Relaxed crystal structures

In(TeO3)Br (P21/c), relaxed in r2SCAN+rVV10:
{"group": "P2_1/c", "cell": {"a": 8.557, "b": 6.874, "c": 7.219, "beta": 103.06}, "sites": [["In", "4e", 0.1714, 0.2496, 0.2963], ["Te", "4e", 0.1961, 0.7282, 0.5527], ["Br", "4e", 0.414, 0.208, 0.6128], ["O", "4e", 0.0298, 0.2141, 0.5083], ["O", "4e", 0.1733, 0.5552, 0.7499], ["O", "4e", 0.1761, 0.5544, 0.3445]]}

In(TeO3)F (P21/c), relaxed in r2SCAN+rVV10:
{"group": "P2_1/c", "cell": {"a": 7.328, "b": 6.815, "c": 6.893, "beta": 104.32}, "sites": [["In", "4e", 0.1851, 0.2496, 0.2994], ["Te", "4e", 0.2603, 0.7312, 0.569], ["F", "4e", 0.3723, 0.2144, 0.5987], ["O", "4e", 0.0044, 0.2186, 0.5018], ["O", "4e", 0.2269, 0.5519, 0.7704], ["O", "4e", 0.2342, 0.5505, 0.3517]]}

InTeF7 (P21), relaxed in r2SCAN+rVV10:
{"group": "P2_1", "cell": {"a": 5.755, "b": 5.078, "c": 9.642, "beta": 103.74}, "sites": [["In", "2a", 0.2456, 0, -0.0128], ["Te", "2a", 0.2144, 0.2725, 0.3662], ["F", "2a", 0.3628, 0.1703, 0.1913], ["F", "2a", 0.8679, 0.3201, 0.2111], ["F", "2a", 0.0432, 0.3444, 0.9462], ["F", "2a", 0.5282, 0.19, 0.9335], ["F", "2a", 0.2252, 0.6054, 0.2868], ["F", "2a", 0.1114, 0.4549, 0.5149], ["F", "2a", 0.5371, 0.3519, 0.4594]]}

InTeF7 (P1), relaxed in r2SCAN+rVV10:
{"group": "P1", "cell": {"a": 5.773, "b": 5.456, "c": 4.092, "alpha": 77.96, "beta": 75.36, "gamma": 86.96}, "sites": [["In", "1a", 0, 0, 0], ["Te", "1a", 0.5373, 0.4811, 0.9962], ["F", "1a", 0.2461, 0.2686, 1.0639], ["F", "1a", 0.6327, 0.1723, 0.28], ["F", "1a", 0.7698, 0.6736, 0.1601], ["F", "1a", 0.3308, 0.8219, 0.8937], ["F", "1a", -0.0198, 0.8951, 0.5276], ["F", "1a", 0.9024, 0.3268, 0.7211], ["F", "1a", 0.359, 0.5207, 0.435]]}

GaTeF7 (P1), relaxed in r2SCAN+rVV10:
{"group": "P1", "cell": {"a": 5.187, "b": 5.49, "c": 4.759, "alpha": 61.31, "beta": 79.87, "gamma": 87}, "sites": [["Ga", "1a", 0, 0, 0], ["Te", "1a", 0.5268, 0.5222, 0.921], ["F", "1a", 0.195, 0.3166, 0.9682], ["F", "1a", 0.6437, 0.157, 0.1983], ["F", "1a", 0.8035, 0.6766, 0.0466], ["F", "1a", 0.3097, 0.8976, 0.8151], ["F", "1a", 0.0017, 0.8116, 0.4212], ["F", "1a", 0.8571, 0.2303, 0.6599], ["F", "1a", 0.3599, 0.4738, 0.3235]]}

InTeF7 (P-1), relaxed in r2SCAN+rVV10:
{"group": "P-1", "cell": {"a": 6.899, "b": 6.597, "c": 7.039, "alpha": 102.31, "beta": 64.31, "gamma": 107.97}, "sites": [["In", "2i", 0.0841, 0.7701, 0.955], ["Te", "2i", 0.3322, 0.265, 0.2454], ["F", "2i", 0.1906, 0.0978, 0.8856], ["F", "2i", 0.1902, 0.5113, 0.9792], ["F", "2i", 0.4201, 0.8024, 0.7181], ["F", "2i", 0.235, 0.9222, 0.1711], ["F", "2i", 0.0157, 0.2763, 0.3054], ["F", "2i", 0.1827, 0.1755, 0.5141], ["F", "2i", 0.3767, 0.5427, 0.3838]]}

InTeF7 (P-1), relaxed in r2SCAN+rVV10:
{"group": "P-1", "cell": {"a": 6.393, "b": 7.408, "c": 6.549, "alpha": 89.01, "beta": 113.51, "gamma": 99.44}, "sites": [["In", "1a", 0, 0, 0], ["In", "1c", 0, 0.5, 0], ["Te", "2i", 0.581, 0.26, 0.2195], ["F", "2i", 0.9692, 0.2479, 0.8473], ["F", "2i", 0.2784, 0.1745, 0.268], ["F", "2i", 0.3477, 0.5068, 0.1031], ["F", "2i", 0.284, -0.0278, 0.9483], ["F", "2i", 0.9216, 0.3547, 0.2604], ["F", "2i", 0.6904, 0.0852, 0.4235], ["F", "2i", 0.6688, 0.42, 0.4654]]}

InTeF7 (P-1), relaxed in r2SCAN+rVV10:
{"group": "P-1", "cell": {"a": 5.779, "b": 5.013, "c": 10.375, "alpha": 84.2, "beta": 94.94, "gamma": 90.58}, "sites": [["In", "1a", 0, 0, 0], ["In", "1e", 0.5, 0.5, 0], ["Te", "2i", 0.8365, 0.1803, 0.3374], ["F", "2i", 0.0619, 0.1256, 0.184], ["F", "2i", 0.5636, 0.2967, 0.1855], ["F", "2i", 0.8015, 0.3417, 0.9452], ["F", "2i", 0.3054, 0.1769, 0.9422], ["F", "2i", 0.9136, 0.5335, 0.2839], ["F", "2i", 0.6718, 0.3272, 0.4619], ["F", "2i", 0.1217, 0.1933, 0.4449]]}

InTeF7 (P-1), relaxed in r2SCAN+rVV10:
{"group": "P-1", "cell": {"a": 5.836, "b": 5.06, "c": 9.426, "alpha": 87.29, "beta": 91.4, "gamma": 89}, "sites": [["In", "1a", 0, 0, 0], ["In", "1e", 0.5, 0.5, 0], ["Te", "2i", 0.7252, 0.1481, 0.3623], ["F", "2i", 0.9928, 0.171, 0.1959], ["F", "2i", 0.5168, 0.2332, 0.1766], ["F", "2i", 0.762, 0.281, 0.9172], ["F", "2i", 0.2611, 0.2391, 0.9258], ["F", "2i", 0.4439, 0.2415, 0.4477], ["F", "2i", 0.7678, 0.5082, 0.332], ["F", "2i", 0.8765, 0.2058, 0.5402]]}
